Relaxed structures from a DFT study of the bcc W(110) / 15.8 O atoms per nm² / bcc W(110) junction

They can include metastable forms and reference structures, such as a clean host or a free molecule. Learned potentials proposed many of the starting structures, and made any amorphous part.

The stack (O9W79), relaxed in r2SCAN under constraints:
88
Lattice="7.7624 0 0 2.5875 7.3185 0 0 0 36" pbc="T T F"
W 3.881 0 6.5
W 1.294 0.915 6.5
W 6.469 1.83 6.5
W 3.881 2.744 6.5
W 1.294 3.659 6.5
W 6.469 4.574 6.5
W 3.881 5.489 6.5
W 9.056 6.404 6.5
W 0 0 8.741
W 5.175 0.915 8.741
W 2.587 1.83 8.741
W 7.762 2.744 8.741
W 5.175 3.659 8.741
W 2.587 4.574 8.741
W 7.762 5.489 8.741
W 5.175 6.404 8.741
W 1.293 0.918 10.996
W 6.464 1.822 10.971
W 3.881 2.747 10.987
W 1.296 3.662 10.97
W 6.471 4.575 10.997
W 3.883 5.501 10.986
W 9.062 6.403 10.994
W 6.471 7.309 10.986
W 5.165 0.919 13.226
W 2.602 1.789 13.206
W 7.759 2.742 13.218
W 5.17 3.683 13.189
W 2.607 4.577 13.233
W 7.757 5.505 13.25
W 5.178 6.405 13.27
W 10.345 7.317 13.256
W 6.444 1.94 15.331
W 1.316 3.566 15.282
W 3.873 5.375 15.43
W 3.906 0.063 15.534
W 1.273 0.891 15.546
W 3.895 2.695 15.455
W 6.478 4.638 15.482
W 9.096 6.451 15.522
O 8.244 4.858 16.565
O 7.231 0.693 16.69
O 1.381 2.457 17.046
O 2.62 5.788 17.047
O 3.926 1.441 17.106
O 6.425 3.088 17.133
O 4.02 3.948 17.068
O 6.42 6.077 17.197
O 1.747 0.168 17.554
W 7.815 5.372 18.65
W 2.572 7.139 18.629
W 2.604 1.737 18.677
W 7.81 2.698 18.682
W 5.2 3.478 18.711
W 2.669 4.462 18.712
W 5.181 6.162 18.793
W 6.487 1.659 20.84
W 1.295 0.76 20.87
W 3.908 2.547 20.886
W 1.313 3.497 20.896
W 6.497 4.387 20.897
W 3.869 5.304 20.924
W 9.047 6.255 20.867
W 6.474 7.134 20.856
W 5.198 0.745 23.118
W 2.603 1.657 23.121
W 7.776 2.566 23.115
W 5.197 3.486 23.127
W 2.606 4.401 23.128
W 7.784 5.321 23.119
W 5.204 6.24 23.121
W 2.607 7.146 23.121
W 1.312 0.74 25.365
W 6.487 1.654 25.365
W 3.899 2.569 25.365
W 1.312 3.484 25.365
W 6.487 4.399 25.365
W 3.899 5.314 25.365
W 9.074 6.229 25.365
W 6.487 7.143 25.365
W 5.193 0.74 27.606
W 2.605 1.654 27.606
W 7.78 2.569 27.606
W 5.193 3.484 27.606
W 2.605 4.399 27.606
W 7.78 5.314 27.606
W 5.193 6.229 27.606
W 2.605 7.143 27.606

One of the parted halves (O4W40), relaxed in r2SCAN with the first 16 atoms held:
44
Lattice="7.7624 0 0 2.5875 7.3185 0 0 0 36" pbc="T T F"
W 3.881 0 6.5
W 1.294 0.915 6.5
W 6.469 1.83 6.5
W 3.881 2.744 6.5
W 1.294 3.659 6.5
W 6.469 4.574 6.5
W 3.881 5.489 6.5
W 9.056 6.404 6.5
W 0 0 8.741
W 5.175 0.915 8.741
W 2.587 1.83 8.741
W 7.762 2.744 8.741
W 5.175 3.659 8.741
W 2.587 4.574 8.741
W 7.762 5.489 8.741
W 5.175 6.404 8.741
W 3.884 0.001 10.99
W 1.294 0.919 10.993
W 6.468 1.833 10.985
W 3.881 2.75 10.985
W 9.049 3.667 10.977
W 6.469 4.574 10.983
W 3.885 5.488 10.984
W 9.057 6.403 10.98
W 0.001 0.005 13.206
W 5.168 0.916 13.215
W 2.561 1.853 13.216
W 2.577 4.586 13.234
W 7.76 5.489 13.243
W 5.182 6.4 13.229
W 7.737 2.762 13.256
W 5.166 3.657 13.255
W 3.817 0.101 15.366
W 1.31 0.858 15.372
W 6.531 1.81 15.447
W 3.747 5.54 15.401
W 8.967 6.445 15.421
W 3.965 2.721 15.455
W 1.317 3.644 15.498
W 6.436 4.65 15.542
O 8.207 2.192 16.634
O 5.624 3.2 16.639
O 2.997 4.041 16.635
O 7.341 6.101 16.622

One of the parted halves (O5W40), relaxed in r2SCAN with the first 16 atoms held:
45
Lattice="7.7624 0 0 2.5875 7.3185 0 0 0 36" pbc="T T F"
W 3.553 0.456 25.617
W 0.966 1.371 25.617
W 6.141 2.286 25.617
W 3.553 3.201 25.617
W 8.728 4.116 25.617
W 6.141 5.03 25.617
W 3.553 5.945 25.617
W 8.728 6.86 25.617
W 7.434 0.456 27.858
W 4.847 1.371 27.858
W 2.259 2.286 27.858
W 7.434 3.201 27.858
W 4.847 4.116 27.858
W 2.259 5.03 27.858
W 7.434 5.945 27.858
W 4.847 6.86 27.858
O 1.295 0.913 17.73
O 6.474 1.844 17.709
O 9.038 3.658 17.71
O 3.9 5.407 17.717
O 6.537 7.271 17.716
W 7.414 0.518 18.919
W 4.812 1.451 18.86
W 2.212 2.329 18.919
W 7.339 3.34 18.877
W 2.199 5.094 18.861
W 4.838 6.876 18.871
W 4.789 4.157 19.002
W 7.416 6.016 19.001
W 3.538 0.484 21.136
W 0.951 1.39 21.09
W 6.125 2.307 21.133
W 3.533 3.219 21.124
W 8.714 4.138 21.132
W 6.123 5.053 21.131
W 3.534 5.97 21.135
W 8.717 6.883 21.126
W 7.433 0.458 23.384
W 4.844 1.374 23.369
W 2.258 2.289 23.384
W 7.435 3.202 23.363
W 4.845 4.115 23.382
W 2.259 5.036 23.37
W 7.435 5.946 23.383
W 4.844 6.866 23.365

One of the parted halves (O5W40), relaxed in r2SCAN with the first 16 atoms held:
45
Lattice="7.7624 0 0 2.5875 7.3185 0 0 0 36" pbc="T T F"
W 3.881 0 6.5
W 1.294 0.915 6.5
W 6.469 1.83 6.5
W 3.881 2.744 6.5
W 1.294 3.659 6.5
W 6.469 4.574 6.5
W 3.881 5.489 6.5
W 9.056 6.404 6.5
W 0 0 8.741
W 5.175 0.915 8.741
W 2.587 1.83 8.741
W 7.762 2.744 8.741
W 5.175 3.659 8.741
W 2.587 4.574 8.741
W 7.762 5.489 8.741
W 5.175 6.404 8.741
W 3.877 0.003 10.989
W 1.292 0.917 10.974
W 6.469 1.83 10.995
W 3.879 2.744 10.976
W 9.055 3.664 10.988
W 6.469 4.575 10.976
W 3.878 5.495 10.993
W 9.054 6.405 10.974
W 5.158 0.935 13.225
W 2.566 1.847 13.234
W 7.748 2.766 13.226
W 5.157 3.681 13.227
W 2.567 4.598 13.223
W 7.75 5.512 13.233
W 5.159 6.43 13.222
W 7.747 0.018 13.268
W 1.245 0.957 15.438
W 3.821 2.785 15.356
W 6.449 4.643 15.357
W 9.036 6.464 15.439
W 3.845 0.079 15.497
W 6.372 1.968 15.48
W 8.994 3.722 15.496
W 3.871 5.504 15.487
O 5.506 0.47 16.649
O 8.072 2.285 16.648
O 2.934 4.035 16.641
O 5.57 5.898 16.642
O 2.915 6.86 16.628

One of the parted halves (O4W40), relaxed in r2SCAN with the first 16 atoms held:
44
Lattice="7.7624 0 0 2.5875 7.3185 0 0 0 36" pbc="T T F"
W 3.553 0.456 25.617
W 0.966 1.371 25.617
W 6.141 2.286 25.617
W 3.553 3.201 25.617
W 8.728 4.116 25.617
W 6.141 5.03 25.617
W 3.553 5.945 25.617
W 8.728 6.86 25.617
W 7.434 0.456 27.858
W 4.847 1.371 27.858
W 2.259 2.286 27.858
W 7.434 3.201 27.858
W 4.847 4.116 27.858
W 2.259 5.03 27.858
W 7.434 5.945 27.858
W 4.847 6.86 27.858
O 3.18 0.98 17.722
O 5.767 2.81 17.722
O 8.355 4.639 17.722
O 3.18 6.469 17.722
W 4.898 1.294 18.868
W 7.486 3.124 18.869
W 2.311 4.954 18.869
W 4.899 6.783 18.869
W 7.457 0.419 18.988
W 2.283 2.25 18.988
W 4.871 4.079 18.988
W 7.458 5.908 18.988
W 3.565 0.435 21.137
W 0.978 1.356 21.114
W 6.152 2.265 21.138
W 3.565 3.185 21.114
W 8.74 4.095 21.138
W 6.153 5.015 21.115
W 3.565 5.924 21.137
W 8.74 6.844 21.115
W 7.433 0.457 23.384
W 4.846 1.369 23.364
W 2.258 2.287 23.384
W 7.434 3.199 23.364
W 4.846 4.117 23.384
W 2.259 5.028 23.364
W 7.433 5.946 23.384
W 4.846 6.858 23.364

One of the parted halves (O6W40), relaxed in r2SCAN with the first 16 atoms held:
46
Lattice="7.7624 0 0 2.5875 7.3185 0 0 0 36" pbc="T T F"
W 3.881 0 6.5
W 1.294 0.915 6.5
W 6.469 1.83 6.5
W 3.881 2.744 6.5
W 1.294 3.659 6.5
W 6.469 4.574 6.5
W 3.881 5.489 6.5
W 9.056 6.404 6.5
W 0 0 8.741
W 5.175 0.915 8.741
W 2.587 1.83 8.741
W 7.762 2.744 8.741
W 5.175 3.659 8.741
W 2.587 4.574 8.741
W 7.762 5.489 8.741
W 5.175 6.404 8.741
W 1.295 0.912 10.977
W 6.468 1.826 10.989
W 3.883 2.739 10.978
W 1.295 3.657 10.989
W 6.472 4.568 10.972
W 3.887 5.48 10.988
W 9.058 6.4 10.977
W 6.472 7.309 10.988
W 5.196 0.888 13.232
W 2.609 1.805 13.218
W 7.778 2.721 13.228
W 2.604 4.543 13.231
W 5.195 6.372 13.226
W 2.604 7.291 13.217
W 5.195 3.634 13.258
W 7.779 5.462 13.257
W 1.342 0.843 15.354
W 3.956 2.699 15.427
W 9.071 6.313 15.428
W 6.568 1.701 15.49
W 1.375 3.518 15.49
W 6.517 4.5 15.482
W 3.877 5.449 15.496
W 6.504 7.305 15.496
O 4.84 4.107 16.642
O 7.447 5.949 16.641
O 4.798 6.931 16.641
O 4.886 1.399 16.657
O 7.48 3.137 16.661
O 2.222 5.005 16.656

One of the parted halves (O3W40), relaxed in r2SCAN with the first 16 atoms held:
43
Lattice="7.7624 0 0 2.5875 7.3185 0 0 0 36" pbc="T T F"
W 3.553 0.456 25.617
W 0.966 1.371 25.617
W 6.141 2.286 25.617
W 3.553 3.201 25.617
W 8.728 4.116 25.617
W 6.141 5.03 25.617
W 3.553 5.945 25.617
W 8.728 6.86 25.617
W 7.434 0.456 27.858
W 4.847 1.371 27.858
W 2.259 2.286 27.858
W 7.434 3.201 27.858
W 4.847 4.116 27.858
W 2.259 5.03 27.858
W 7.434 5.945 27.858
W 4.847 6.86 27.858
O 3.977 5.376 17.724
O 6.53 7.188 17.726
O 8.322 1.943 17.754
W 7.434 0.533 18.941
W 4.774 1.356 18.916
W 2.186 2.317 18.937
W 2.298 5.091 18.914
W 4.855 6.844 18.854
W 7.372 3.29 18.971
W 4.854 4.023 18.965
W 7.519 5.909 18.967
W 3.553 0.474 21.12
W 0.969 1.369 21.117
W 6.14 2.288 21.142
W 3.556 3.202 21.13
W 8.728 4.117 21.141
W 6.123 5.055 21.113
W 3.538 5.952 21.119
W 8.726 6.858 21.131
W 7.435 0.454 23.379
W 4.847 1.372 23.375
W 2.261 2.286 23.38
W 7.434 3.201 23.36
W 4.844 4.118 23.371
W 2.259 5.03 23.375
W 7.433 5.949 23.371
W 4.843 6.866 23.375

One of the parted halves (O5W40), relaxed in r2SCAN with the first 16 atoms held:
45
Lattice="7.7624 0 0 2.5875 7.3185 0 0 0 36" pbc="T T F"
W 3.881 0 6.5
W 1.294 0.915 6.5
W 6.469 1.83 6.5
W 3.881 2.744 6.5
W 1.294 3.659 6.5
W 6.469 4.574 6.5
W 3.881 5.489 6.5
W 9.056 6.404 6.5
W 0 0 8.741
W 5.175 0.915 8.741
W 2.587 1.83 8.741
W 7.762 2.744 8.741
W 5.175 3.659 8.741
W 2.587 4.574 8.741
W 7.762 5.489 8.741
W 5.175 6.404 8.741
W 3.878 0.001 10.986
W 1.294 0.917 10.975
W 6.471 1.832 10.986
W 3.882 2.749 10.983
W 9.053 3.666 10.99
W 6.466 4.58 10.978
W 3.876 5.497 10.983
W 9.054 6.407 10.977
W 7.75 0.023 13.244
W 5.16 0.93 13.226
W 2.566 1.848 13.212
W 7.74 2.771 13.208
W 5.158 3.688 13.22
W 2.566 4.599 13.242
W 5.163 6.427 13.245
W 7.744 5.509 13.266
W 1.18 0.987 15.403
W 6.351 1.919 15.425
W 3.831 2.796 15.36
W 3.776 0.116 15.485
W 9.051 3.659 15.462
W 6.509 4.59 15.467
W 3.919 5.53 15.499
W 9.039 6.49 15.475
O 5.479 0.522 16.641
O 2.972 4.043 16.633
O 8.146 5.016 16.637
O 2.953 6.902 16.64
O 5.575 5.944 16.669

One of the parted halves (O4W40), relaxed in r2SCAN with the first 16 atoms held:
44
Lattice="7.7624 0 0 2.5875 7.3185 0 0 0 36" pbc="T T F"
W 3.553 0.456 25.617
W 0.966 1.371 25.617
W 6.141 2.286 25.617
W 3.553 3.201 25.617
W 8.728 4.116 25.617
W 6.141 5.03 25.617
W 3.553 5.945 25.617
W 8.728 6.86 25.617
W 7.434 0.456 27.858
W 4.847 1.371 27.858
W 2.259 2.286 27.858
W 7.434 3.201 27.858
W 4.847 4.116 27.858
W 2.259 5.03 27.858
W 7.434 5.945 27.858
W 4.847 6.86 27.858
O 8.317 1.903 17.723
O 5.691 2.744 17.719
O 3.107 3.751 17.724
O 6.561 7.161 17.736
W 4.879 1.295 18.815
W 2.236 2.3 18.861
W 7.351 3.224 18.902
W 4.784 4.134 18.911
W 4.936 6.818 18.938
W 7.568 0.404 18.957
W 2.242 5.086 18.986
W 7.498 5.843 18.992
W 3.555 0.455 21.115
W 0.975 1.359 21.124
W 6.149 2.288 21.102
W 3.578 3.182 21.102
W 8.754 4.091 21.143
W 6.147 5.028 21.143
W 8.72 6.863 21.129
W 3.551 5.94 21.152
W 7.43 0.457 23.374
W 4.846 1.371 23.375
W 2.266 2.277 23.381
W 7.434 3.195 23.373
W 4.847 4.111 23.373
W 2.259 5.025 23.365
W 7.431 5.944 23.368
W 4.845 6.861 23.378

One of the parted halves (O4W40), relaxed in r2SCAN with the first 16 atoms held:
44
Lattice="7.7624 0 0 2.5875 7.3185 0 0 0 36" pbc="T T F"
W 3.881 0 6.5
W 1.294 0.915 6.5
W 6.469 1.83 6.5
W 3.881 2.744 6.5
W 1.294 3.659 6.5
W 6.469 4.574 6.5
W 3.881 5.489 6.5
W 9.056 6.404 6.5
W 0 0 8.741
W 5.175 0.915 8.741
W 2.587 1.83 8.741
W 7.762 2.744 8.741
W 5.175 3.659 8.741
W 2.587 4.574 8.741
W 7.762 5.489 8.741
W 5.175 6.404 8.741
W 3.88 0.001 10.974
W 1.293 0.913 10.994
W 6.467 1.831 10.974
W 3.88 2.742 10.994
W 9.055 3.66 10.974
W 6.468 4.572 10.994
W 3.88 5.49 10.974
W 9.055 6.402 10.994
W 5.186 0.9 13.243
W 2.599 1.809 13.22
W 7.774 2.729 13.243
W 5.186 3.639 13.22
W 2.599 4.559 13.243
W 7.774 5.469 13.22
W 5.186 6.388 13.243
W 2.599 7.298 13.221
W 6.49 1.794 15.369
W 1.316 3.624 15.369
W 3.904 5.452 15.37
W 6.49 7.282 15.369
W 1.344 0.839 15.489
W 3.932 2.668 15.489
W 6.52 4.498 15.489
W 9.108 6.328 15.489
O 7.387 0.525 16.636
O 2.213 2.354 16.636
O 4.801 4.183 16.636
O 7.389 6.013 16.636

One of the parted halves (O5W40), relaxed in r2SCAN with the first 16 atoms held:
45
Lattice="7.7624 0 0 2.5875 7.3185 0 0 0 36" pbc="T T F"
W 3.553 0.456 25.617
W 0.966 1.371 25.617
W 6.141 2.286 25.617
W 3.553 3.201 25.617
W 8.728 4.116 25.617
W 6.141 5.03 25.617
W 3.553 5.945 25.617
W 8.728 6.86 25.617
W 7.434 0.456 27.858
W 4.847 1.371 27.858
W 2.259 2.286 27.858
W 7.434 3.201 27.858
W 4.847 4.116 27.858
W 2.259 5.03 27.858
W 7.434 5.945 27.858
W 4.847 6.86 27.858
O 5.792 0.081 17.716
O 0.653 1.831 17.709
O 3.218 3.645 17.708
O 8.398 4.575 17.73
O 5.743 5.536 17.716
W 7.493 0.395 18.861
W 2.353 2.148 18.877
W 7.48 3.16 18.919
W 4.88 4.037 18.859
W 2.278 4.97 18.918
W 7.442 5.931 18.87
W 4.903 1.331 19.002
W 4.863 6.791 19.001
W 3.569 0.435 21.131
W 0.978 1.35 21.132
W 6.159 2.269 21.124
W 3.567 3.181 21.133
W 8.742 4.098 21.09
W 6.154 5.004 21.135
W 3.563 5.923 21.125
W 8.746 6.836 21.135
W 7.434 0.452 23.369
W 4.848 1.372 23.382
W 2.258 2.286 23.363
W 7.435 3.199 23.384
W 4.849 4.113 23.369
W 2.26 5.029 23.384
W 7.437 5.94 23.365
W 4.845 6.859 23.382

One of the parted halves (O6W40), relaxed in r2SCAN with the first 16 atoms held:
46
Lattice="7.7624 0 0 2.5875 7.3185 0 0 0 36" pbc="T T F"
W 3.881 0 6.5
W 1.294 0.915 6.5
W 6.469 1.83 6.5
W 3.881 2.744 6.5
W 1.294 3.659 6.5
W 6.469 4.574 6.5
W 3.881 5.489 6.5
W 9.056 6.404 6.5
W 0 0 8.741
W 5.175 0.915 8.741
W 2.587 1.83 8.741
W 7.762 2.744 8.741
W 5.175 3.659 8.741
W 2.587 4.574 8.741
W 7.762 5.489 8.741
W 5.175 6.404 8.741
W 3.878 0.002 10.989
W 1.29 0.92 10.978
W 6.468 1.833 10.989
W 3.878 2.747 10.977
W 9.051 3.669 10.988
W 6.465 4.578 10.977
W 3.874 5.497 10.988
W 9.051 6.41 10.972
W 5.157 0.938 13.228
W 2.564 1.854 13.218
W 7.739 2.771 13.233
W 5.156 3.687 13.217
W 2.565 4.605 13.226
W 5.156 6.434 13.232
W 7.74 0.025 13.258
W 7.744 5.515 13.258
W 1.217 0.96 15.428
W 3.83 2.817 15.353
W 6.452 4.664 15.428
W 3.798 0.141 15.49
W 6.366 1.958 15.491
W 9.018 3.672 15.497
W 3.883 5.528 15.497
W 9.005 6.478 15.482
O 2.961 4.047 16.641
O 8.074 5.029 16.642
O 2.92 6.872 16.642
O 5.454 0.522 16.661
O 8.049 2.26 16.657
O 5.537 5.973 16.657

One of the parted halves (O3W40), relaxed in r2SCAN with the first 16 atoms held:
43
Lattice="7.7624 0 0 2.5875 7.3185 0 0 0 36" pbc="T T F"
W 3.553 0.456 25.617
W 0.966 1.371 25.617
W 6.141 2.286 25.617
W 3.553 3.201 25.617
W 8.728 4.116 25.617
W 6.141 5.03 25.617
W 3.553 5.945 25.617
W 8.728 6.86 25.617
W 7.434 0.456 27.858
W 4.847 1.371 27.858
W 2.259 2.286 27.858
W 7.434 3.201 27.858
W 4.847 4.116 27.858
W 2.259 5.03 27.858
W 7.434 5.945 27.858
W 4.847 6.86 27.858
O 3.977 5.376 17.725
O 6.532 7.187 17.726
O 8.322 1.944 17.754
W 7.434 0.533 18.941
W 4.774 1.356 18.917
W 2.186 2.317 18.937
W 2.298 5.091 18.914
W 4.855 6.845 18.855
W 7.372 3.29 18.971
W 4.854 4.023 18.965
W 7.519 5.909 18.967
W 3.553 0.474 21.12
W 0.969 1.369 21.117
W 6.14 2.288 21.142
W 3.556 3.202 21.13
W 8.728 4.117 21.141
W 6.123 5.055 21.113
W 3.538 5.952 21.119
W 8.726 6.858 21.131
W 7.435 0.454 23.379
W 4.847 1.372 23.375
W 2.261 2.286 23.38
W 7.434 3.201 23.36
W 4.844 4.118 23.371
W 2.259 5.03 23.375
W 7.433 5.949 23.371
W 4.843 6.866 23.375
